Relaxed surfaces of Co (Fm-3m)

Miller indices refer to the conventional cell with roughly a = 3.5 Å. A slab's termination, or an adsorbate's site, needn't be the most stable one. Unless it was free, the lattice is the bulk crystal's, which may come from another functional.

A (111) slab with H2O added as an adsorbate (Co35H2O, net moment 64.1 μB), relaxed in r2SCAN with the first 21 atoms held:
38
Lattice="-1.2421 6.4543 0 -6.2106 2.1514 0 0 0 22.1335" pbc="T T F"
Co 0 0 5.817
Co -3.726 2.151 5.817
Co -1.242 2.151 5.817
Co -4.968 4.303 5.817
Co -2.484 4.303 5.817
Co -6.211 6.454 5.817
Co -3.726 6.454 5.817
Co -2.484 1.434 7.771
Co -6.211 3.586 7.771
Co -3.726 3.586 7.771
Co -1.242 3.586 7.771
Co -4.968 5.737 7.771
Co -2.484 5.737 7.771
Co -6.211 7.889 7.771
Co -1.242 0.717 9.817
Co -4.968 2.869 9.817
Co -2.484 2.869 9.817
Co -6.211 5.02 9.817
Co -3.726 5.02 9.817
Co -1.242 5.02 9.817
Co -4.968 7.171 9.817
Co -0.004 0.004 11.847
Co -3.731 2.15 11.847
Co -4.967 4.302 11.843
Co -3.727 6.456 11.847
Co -1.244 2.168 11.885
Co -2.477 4.299 11.887
Co -6.225 6.448 11.885
Co -2.5 1.414 13.801
Co -6.201 3.566 13.795
Co -3.744 3.585 13.803
Co -4.944 5.73 13.795
Co -2.486 5.759 13.807
Co -6.196 7.903 13.799
Co -1.245 3.587 13.932
O -1.186 3.55 16.145
H -1.109 2.6 16.316
H -6.515 6.061 16.317

A (111) slab with NH3 added as an adsorbate (Co35H3N, net moment 64.1 μB), relaxed in r2SCAN with the first 21 atoms held:
39
Lattice="-1.2421 6.4543 0 -6.2106 2.1514 0 0 0 22.1335" pbc="T T F"
Co 0 0 5.817
Co -3.726 2.151 5.817
Co -1.242 2.151 5.817
Co -4.968 4.303 5.817
Co -2.484 4.303 5.817
Co -6.211 6.454 5.817
Co -3.726 6.454 5.817
Co -2.484 1.434 7.771
Co -6.211 3.586 7.771
Co -3.726 3.586 7.771
Co -1.242 3.586 7.771
Co -4.968 5.737 7.771
Co -2.484 5.737 7.771
Co -6.211 7.889 7.771
Co -1.242 0.717 9.817
Co -4.968 2.869 9.817
Co -2.484 2.869 9.817
Co -6.211 5.02 9.817
Co -3.726 5.02 9.817
Co -1.242 5.02 9.817
Co -4.968 7.171 9.817
Co -3.722 2.15 11.844
Co -2.484 4.303 11.844
Co -6.211 6.458 11.843
Co -3.729 6.452 11.843
Co -1.228 2.144 11.889
Co -6.21 2.167 11.888
Co -4.981 4.295 11.887
Co -2.507 1.435 13.795
Co -3.702 3.577 13.8
Co -1.249 3.612 13.799
Co -2.505 5.718 13.799
Co -4.957 5.755 13.796
Co -6.202 7.869 13.796
Co -6.212 3.585 13.971
N -6.223 3.584 16.078
H -0.893 1.801 16.424
H -6.105 2.64 16.428
H -5.467 4.161 16.432
